Relaxed structures: Pna21 ZnGeN2(010) on Pnma GeSe(001)

3 cells of ZnGeN2(010) on 2 of GeSe(001), with [101] along [010]; the film is strained by +2.0% and −4.3% in the plane and +1.2% along its normal. The learned potential PET-MAD placed the film on the substrate, for up to three pairs of terminations. DFT then relaxed up to 6 Å on each side of the interface, with the rest of the substrate held and the rest of the film rigid, and the same atoms of each slab alone.

The strained slab of Pna21 ZnGeN2(010) alone (36 Ge, 72 N and 36 Zn atoms), relaxed in r2SCAN+rVV10:
144
Lattice="-7.5709 0 0 -3.7854 -10.9043 0 0 0 32" pbc="T T F"
N -4.676 -8.924 6.922
N -8.462 -5.29 6.922
N -4.676 -1.655 6.922
Zn -10.443 -9.529 7.215
N -8.926 -8.338 7.171
Zn -6.657 -5.894 7.215
N -5.141 -4.703 7.171
Zn -2.872 -2.259 7.215
N -1.356 -1.069 7.171
Ge -5.714 -10.271 7.298
Ge -9.499 -6.637 7.298
Ge -5.714 -3.002 7.298
N -7.032 -10.141 8.578
Zn -4.718 -7.894 8.616
N -3.247 -6.506 8.578
Zn -8.503 -4.26 8.616
N -7.032 -2.872 8.578
Zn -4.718 -0.625 8.616
Ge -7.872 -8.515 8.682
Ge -4.087 -4.88 8.682
Ge -7.872 -1.246 8.682
N -10.374 -10.803 8.796
N -6.588 -7.169 8.795
N -2.803 -3.534 8.796
N -8.931 -8.538 10.222
N -5.146 -4.903 10.222
N -1.36 -1.268 10.222
Zn -5.946 -10.325 10.349
Ge -10.351 -9.751 10.315
Zn -9.732 -6.69 10.349
Ge -6.566 -6.116 10.315
Zn -5.946 -3.055 10.349
Ge -2.781 -2.481 10.315
N -4.445 -8.945 10.403
N -8.23 -5.31 10.403
N -4.445 -1.675 10.403
N -10.122 -10.774 11.843
N -6.337 -7.139 11.843
N -2.552 -3.505 11.843
Zn -7.857 -8.499 11.933
Ge -4.673 -7.938 11.938
Zn -4.071 -4.864 11.933
Ge -8.458 -4.303 11.938
Zn -7.857 -1.229 11.933
Ge -4.673 -0.668 11.938
N -7.051 -10.345 12.033
N -3.266 -6.71 12.033
N -7.051 -3.075 12.033
N -4.691 -8.987 13.459
N -8.477 -5.353 13.459
N -4.691 -1.718 13.459
Ge -5.994 -10.323 13.554
Zn -10.378 -9.75 13.565
Ge -9.779 -6.688 13.554
Zn -6.593 -6.116 13.565
Ge -5.994 -3.053 13.554
Zn -2.807 -2.481 13.565
N -8.925 -8.313 13.658
N -5.139 -4.678 13.658
N -1.354 -1.044 13.658
N -7.031 -10.129 15.085
N -3.246 -6.495 15.085
N -7.031 -2.86 15.085
Ge -7.888 -8.506 15.19
Zn -4.699 -7.933 15.177
Ge -4.102 -4.871 15.19
Zn -8.484 -4.298 15.177
Ge -7.888 -1.236 15.19
Zn -4.699 -0.663 15.177
N -10.369 -10.805 15.283
N -6.584 -7.17 15.283
N -2.798 -3.536 15.283
N -8.944 -8.527 16.71
N -5.159 -4.892 16.71
N -1.373 -1.257 16.71
Zn -5.966 -10.317 16.813
Ge -10.347 -9.756 16.8
Zn -9.751 -6.682 16.813
Ge -6.562 -6.121 16.8
Zn -5.966 -3.048 16.813
Ge -2.776 -2.486 16.8
N -4.44 -8.958 16.908
N -8.225 -5.323 16.908
N -4.44 -1.689 16.908
N -10.118 -10.775 18.332
N -6.332 -7.14 18.332
N -2.547 -3.506 18.332
Zn -7.857 -8.499 18.428
Ge -4.67 -7.939 18.439
Zn -4.072 -4.865 18.428
Ge -8.456 -4.304 18.439
Zn -7.857 -1.23 18.428
Ge -4.67 -0.669 18.439
N -7.051 -10.345 18.531
N -3.266 -6.71 18.531
N -7.051 -3.075 18.531
N -4.691 -8.987 19.957
N -8.477 -5.353 19.957
N -4.691 -1.718 19.957
Ge -5.994 -10.323 20.052
Zn -10.378 -9.75 20.063
Ge -9.779 -6.688 20.052
Zn -6.593 -6.116 20.063
Ge -5.994 -3.053 20.052
Zn -2.807 -2.481 20.063
N -8.925 -8.313 20.156
N -5.139 -4.678 20.156
N -1.354 -1.044 20.156
N -7.023 -10.131 21.59
Zn -4.703 -7.915 21.636
N -3.237 -6.496 21.59
Zn -8.488 -4.28 21.636
N -7.023 -2.861 21.59
Zn -4.703 -0.645 21.636
Ge -7.879 -8.502 21.673
Ge -4.094 -4.867 21.673
Ge -7.879 -1.233 21.673
N -10.372 -10.792 21.779
N -6.586 -7.157 21.779
N -2.801 -3.522 21.779
N -8.932 -8.52 23.204
N -5.146 -4.885 23.204
N -1.361 -1.251 23.204
Ge -10.346 -9.737 23.305
Ge -6.561 -6.102 23.305
Ge -2.775 -2.467 23.305
Zn -5.948 -10.336 23.379
N -4.452 -8.975 23.416
Zn -9.734 -6.701 23.379
N -8.237 -5.34 23.416
Zn -5.948 -3.067 23.379
N -4.452 -1.706 23.416
Ge -4.625 -7.669 24.68
Ge -8.41 -4.034 24.68
Ge -4.625 -0.399 24.68
N -10.12 -10.755 24.831
Zn -7.615 -8.547 24.76
N -6.334 -7.121 24.831
Zn -3.829 -4.913 24.76
N -2.549 -3.486 24.831
Zn -7.615 -1.278 24.76
N -7.019 -10.34 25.082
N -3.233 -6.706 25.082
N -7.019 -3.071 25.082

The interface (76 Ge, 72 N, 40 Se and 36 Zn atoms), relaxed in r2SCAN+rVV10:
224
Lattice="-7.5709 0 0 -3.7854 -10.9043 0 0 0 56" pbc="T T F"
Ge -8.517 -10.392 6.742
Ge -4.731 -10.392 6.742
Se -4.735 -1.708 8.023
Se -0.949 -1.708 8.023
Se -10.409 -9.37 8.102
Se -6.623 -9.37 8.102
Ge -6.627 -6.803 8.567
Ge -2.842 -6.803 8.567
Ge -6.628 -1.326 9.703
Ge -2.843 -1.326 9.703
Se -8.52 -7.095 10.236
Se -4.734 -7.095 10.236
Se -6.623 -3.816 10.317
Se -2.838 -3.816 10.317
Ge -8.517 -9.614 10.888
Ge -4.731 -9.614 10.888
Ge -8.515 -4.086 12.013
Ge -4.73 -4.086 12.013
Se -10.41 -9.292 12.574
Se -6.625 -9.292 12.574
Se -4.732 -1.612 12.677
Se -0.946 -1.612 12.677
Ge -6.625 -6.796 13.157
Ge -2.839 -6.796 13.157
Ge -6.624 -1.344 14.38
Ge -2.839 -1.344 14.38
Se -8.517 -7.064 14.86
Se -4.732 -7.064 14.86
Se -6.625 -3.84 14.963
Se -2.839 -3.84 14.963
Ge -8.517 -9.56 15.443
Ge -4.732 -9.56 15.443
Ge -8.517 -4.108 16.666
Ge -4.732 -4.108 16.666
Se -10.41 -9.292 17.145
Se -6.625 -9.292 17.145
Se -4.732 -1.612 17.249
Se -0.946 -1.612 17.249
Ge -6.625 -6.796 17.728
Ge -2.839 -6.796 17.728
Ge -6.624 -1.344 18.951
Ge -2.839 -1.344 18.951
Se -8.517 -7.064 19.431
Se -4.732 -7.064 19.431
Se -6.625 -3.84 19.534
Se -2.839 -3.84 19.534
Ge -8.517 -9.56 20.014
Ge -4.732 -9.56 20.014
Ge -8.517 -4.108 21.237
Ge -4.732 -4.108 21.237
Se -10.41 -9.292 21.716
Se -6.625 -9.292 21.716
Se -4.732 -1.612 21.82
Se -0.946 -1.612 21.82
Ge -6.625 -6.796 22.299
Ge -2.839 -6.796 22.299
Ge -6.624 -1.344 23.522
Ge -2.839 -1.344 23.522
Se -8.517 -7.064 24.002
Se -4.732 -7.064 24.002
Se -6.659 -3.844 24.034
Se -2.884 -3.822 24.021
Ge -8.532 -9.535 24.696
Ge -4.631 -9.527 24.667
Ge -8.591 -4.113 25.724
Ge -4.806 -4.144 25.733
Se -6.556 -9.427 26.348
Se -4.8 -1.625 26.333
Se -0.911 -1.602 26.308
Se -10.37 -9.27 26.482
Ge -6.613 -7.069 27.236
Ge -2.458 -6.907 27.395
Ge -2.85 -1.388 27.949
Se -6.796 -4.173 28.184
Se -2.974 -3.919 28.166
Ge -6.63 -1.607 28.152
Se -4.572 -7.173 28.916
Se -8.198 -7.961 29.058
Ge -5.212 -4.904 29.819
Ge -1.644 -4.023 30.091
N -5.955 -9.573 31.05
Ge -8.026 -6.631 31.129
N -2.063 -5.689 31.055
N -5.899 -2.146 31.139
Zn -3.452 -7.185 31.214
N -6.539 -5.472 31.288
N -2.853 -2.027 31.337
Zn -3.419 -0.105 31.29
N -10.451 -9.082 31.359
Zn -7.282 -3.449 31.357
Ge -4.386 -3.044 31.396
Ge -4.338 -10.118 31.475
N -8.038 -7.723 32.635
N -0.457 -0.54 32.744
Ge -9.306 -9.11 32.787
Zn -6.163 -8.509 32.756
N -8.432 -10.72 32.921
N -4.654 -7.107 32.914
Ge -5.529 -5.497 32.894
Zn -2.339 -4.885 32.914
N -4.236 -4.175 32.861
Ge -1.771 -1.88 32.852
Zn -6.121 -1.214 32.852
N -8.454 -3.471 33.033
N -10.318 -8.926 34.365
Zn -8.026 -6.733 34.443
N -6.588 -5.301 34.396
N -2.786 -1.629 34.393
Ge -7.416 -10.901 34.474
Zn -4.231 -10.346 34.48
N -6.12 -9.558 34.546
Ge -3.627 -7.314 34.468
Ge -7.404 -3.648 34.53
Zn -4.236 -3.051 34.509
N -2.328 -5.979 34.588
N -6.116 -2.308 34.592
N -4.683 -7.321 35.99
N -8.481 -3.679 36.028
N -4.685 -0.033 35.999
Zn -9.282 -9.096 36.107
Ge -6.094 -8.539 36.085
Zn -5.489 -5.476 36.114
Ge -2.31 -4.911 36.095
Zn -1.714 -1.828 36.11
Ge -6.088 -1.26 36.099
N -7.758 -7.742 36.198
N -3.972 -4.108 36.198
N -0.187 -0.473 36.198
N -5.865 -9.559 37.622
N -2.079 -5.924 37.622
N -5.865 -2.29 37.622
Ge -4.203 -10.358 37.729
Zn -3.604 -7.284 37.718
Ge -7.988 -6.723 37.729
Zn -7.39 -3.649 37.718
Ge -4.203 -3.088 37.729
Zn -3.604 -0.014 37.718
N -10.369 -9.129 37.821
N -6.584 -5.494 37.821
N -2.798 -1.859 37.821
N -8.009 -7.772 39.247
N -4.224 -4.137 39.247
N -0.438 -0.502 39.247
Ge -9.312 -9.107 39.342
Ge -5.526 -5.472 39.342
Ge -1.741 -1.838 39.342
N -8.457 -10.732 39.446
Zn -6.125 -8.534 39.353
N -4.672 -7.097 39.446
Zn -2.34 -4.9 39.353
N -8.457 -3.463 39.446
Zn -6.125 -1.265 39.353
N -10.349 -8.914 40.873
N -6.564 -5.279 40.873
N -2.779 -1.644 40.873
Zn -4.231 -10.352 40.965
Ge -3.635 -7.29 40.977
Zn -8.017 -6.717 40.965
Ge -7.42 -3.655 40.977
Zn -4.231 -3.082 40.965
Ge -3.635 -0.02 40.977
N -6.117 -9.589 41.07
N -2.331 -5.955 41.07
N -6.117 -2.32 41.07
N -4.691 -7.311 42.498
N -8.477 -3.676 42.498
N -4.691 -0.042 42.498
Zn -9.284 -9.101 42.601
Ge -6.095 -8.54 42.588
Zn -5.498 -5.467 42.601
Ge -2.309 -4.905 42.588
Zn -1.713 -1.832 42.601
Ge -6.095 -1.27 42.588
N -7.758 -7.742 42.696
N -3.972 -4.108 42.696
N -0.187 -0.473 42.696
N -5.865 -9.559 44.12
N -2.079 -5.924 44.12
N -5.865 -2.29 44.12
Ge -4.203 -10.358 44.227
Zn -3.604 -7.284 44.215
Ge -7.988 -6.723 44.227
Zn -7.39 -3.649 44.215
Ge -4.203 -3.088 44.227
Zn -3.604 -0.014 44.215
N -10.369 -9.129 44.319
N -6.584 -5.494 44.319
N -2.798 -1.859 44.319
Ge -9.309 -9.098 45.831
Zn -6.127 -8.524 45.813
N -8.01 -7.76 45.752
Ge -5.524 -5.463 45.831
Zn -2.341 -4.889 45.813
N -4.224 -4.126 45.752
Ge -1.738 -1.829 45.831
Zn -6.127 -1.254 45.813
N -0.439 -0.491 45.752
N -8.455 -10.728 45.934
N -4.67 -7.094 45.934
N -8.455 -3.459 45.934
N -10.342 -8.905 47.375
N -6.557 -5.271 47.375
N -2.771 -1.636 47.375
Zn -4.247 -10.311 47.51
Ge -3.645 -7.302 47.484
Zn -8.033 -6.676 47.51
Ge -7.431 -3.668 47.484
Zn -4.247 -3.042 47.51
Ge -3.645 -0.033 47.484
N -6.117 -9.608 47.574
N -2.332 -5.973 47.574
N -6.117 -2.338 47.574
Ge -6.225 -8.27 48.812
Ge -2.44 -4.635 48.812
Ge -6.225 -1 48.812
Zn -9.067 -9.042 48.955
N -4.741 -7.291 48.965
Zn -5.282 -5.407 48.955
N -8.526 -3.657 48.965
Zn -1.496 -1.772 48.955
N -4.741 -0.022 48.965
N -7.804 -7.661 49.271
N -4.018 -4.026 49.271
N -0.233 -0.391 49.271

The strained slab of Pna21 ZnGeN2(010) alone (36 Ge, 72 N and 36 Zn atoms), relaxed in r2SCAN+rVV10:
144
Lattice="-7.5709 0 0 -3.7854 -10.9043 0 0 0 32" pbc="T T F"
N -5.904 -9.469 6.886
N -2.119 -5.834 6.886
N -5.904 -2.2 6.886
Zn -7.173 -10.853 7.202
N -10.413 -9.105 7.197
Zn -3.388 -7.218 7.202
N -6.627 -5.47 7.197
Zn -7.173 -3.583 7.202
N -2.842 -1.835 7.197
Ge -4.323 -10.094 7.326
Ge -8.108 -6.46 7.326
Ge -4.323 -2.825 7.326
Zn -6.129 -8.495 8.645
N -8 -7.79 8.589
Zn -2.344 -4.86 8.645
N -4.215 -4.155 8.589
Zn -6.129 -1.226 8.645
N -0.429 -0.52 8.589
Ge -9.314 -9.119 8.673
Ge -5.529 -5.484 8.673
Ge -1.743 -1.849 8.673
N -8.446 -10.728 8.788
N -4.661 -7.093 8.788
N -8.446 -3.458 8.788
N -10.337 -8.913 10.23
N -6.552 -5.278 10.23
N -2.766 -1.644 10.23
Zn -4.222 -10.341 10.334
Ge -3.621 -7.284 10.328
Zn -8.008 -6.707 10.334
Ge -7.407 -3.649 10.328
Zn -4.222 -3.072 10.334
Ge -3.621 -0.015 10.328
N -6.107 -9.581 10.406
N -2.322 -5.946 10.406
N -6.107 -2.311 10.406
N -4.681 -7.31 11.845
N -8.467 -3.676 11.845
N -4.681 -0.041 11.845
Zn -9.275 -9.1 11.949
Ge -6.083 -8.54 11.928
Zn -5.49 -5.465 11.949
Ge -2.298 -4.906 11.928
Zn -1.704 -1.83 11.949
Ge -6.083 -1.271 11.928
N -7.749 -7.744 12.037
N -3.964 -4.109 12.037
N -0.178 -0.475 12.037
N -5.856 -9.561 13.461
N -2.071 -5.926 13.461
N -5.856 -2.292 13.461
Ge -4.194 -10.36 13.569
Zn -3.596 -7.285 13.557
Ge -7.98 -6.725 13.569
Zn -7.381 -3.651 13.557
Ge -4.194 -3.09 13.569
Zn -3.596 -0.016 13.557
N -10.361 -9.131 13.661
N -6.575 -5.496 13.661
N -2.79 -1.861 13.661
N -8.001 -7.773 15.086
N -4.215 -4.139 15.086
N -0.43 -0.504 15.086
Ge -9.303 -9.109 15.181
Zn -6.117 -8.536 15.193
Ge -5.518 -5.474 15.181
Zn -2.331 -4.902 15.193
Ge -1.732 -1.839 15.181
Zn -6.117 -1.267 15.193
N -8.449 -10.734 15.285
N -4.663 -7.099 15.285
N -8.449 -3.464 15.285
N -10.341 -8.915 16.712
N -6.555 -5.281 16.712
N -2.77 -1.646 16.712
Zn -4.223 -10.354 16.805
Ge -3.626 -7.292 16.817
Zn -8.008 -6.719 16.805
Ge -7.412 -3.657 16.817
Zn -4.223 -3.084 16.805
Ge -3.626 -0.022 16.817
N -6.108 -9.591 16.91
N -2.322 -5.957 16.91
N -6.108 -2.322 16.91
N -4.683 -7.313 18.338
N -8.468 -3.678 18.338
N -4.683 -0.043 18.338
Zn -9.275 -9.103 18.44
Ge -6.086 -8.542 18.428
Zn -5.49 -5.468 18.44
Ge -2.301 -4.907 18.428
Zn -1.704 -1.834 18.44
Ge -6.086 -1.272 18.428
N -7.749 -7.744 18.535
N -3.964 -4.109 18.535
N -0.178 -0.475 18.535
N -5.856 -9.561 19.959
N -2.071 -5.926 19.959
N -5.856 -2.292 19.959
Ge -4.194 -10.36 20.066
Zn -3.596 -7.285 20.055
Ge -7.98 -6.725 20.066
Zn -7.381 -3.651 20.055
Ge -4.194 -3.09 20.066
Zn -3.596 -0.016 20.055
N -10.361 -9.131 20.159
N -6.575 -5.496 20.159
N -2.79 -1.861 20.159
N -8.001 -7.762 21.592
N -4.216 -4.127 21.592
N -0.431 -0.493 21.592
Ge -9.301 -9.1 21.671
Zn -6.118 -8.525 21.653
Ge -5.515 -5.465 21.671
Zn -2.333 -4.891 21.653
Ge -1.73 -1.831 21.671
Zn -6.118 -1.256 21.653
N -8.447 -10.73 21.773
N -4.661 -7.096 21.773
N -8.447 -3.461 21.773
N -10.334 -8.907 23.215
N -6.548 -5.272 23.215
N -2.763 -1.638 23.215
Zn -4.239 -10.313 23.349
Ge -3.637 -7.304 23.324
Zn -8.024 -6.678 23.349
Ge -7.422 -3.669 23.324
Zn -4.239 -3.044 23.349
Ge -3.637 -0.035 23.324
N -6.109 -9.61 23.413
N -2.323 -5.975 23.413
N -6.109 -2.34 23.413
Ge -6.216 -8.272 24.651
Ge -2.431 -4.637 24.651
Ge -6.216 -1.002 24.651
Zn -9.058 -9.043 24.795
N -4.732 -7.293 24.805
Zn -5.273 -5.409 24.795
N -8.518 -3.658 24.805
Zn -1.488 -1.774 24.795
N -4.732 -0.024 24.805
N -7.795 -7.663 25.111
N -4.01 -4.028 25.111
N -0.224 -0.393 25.111
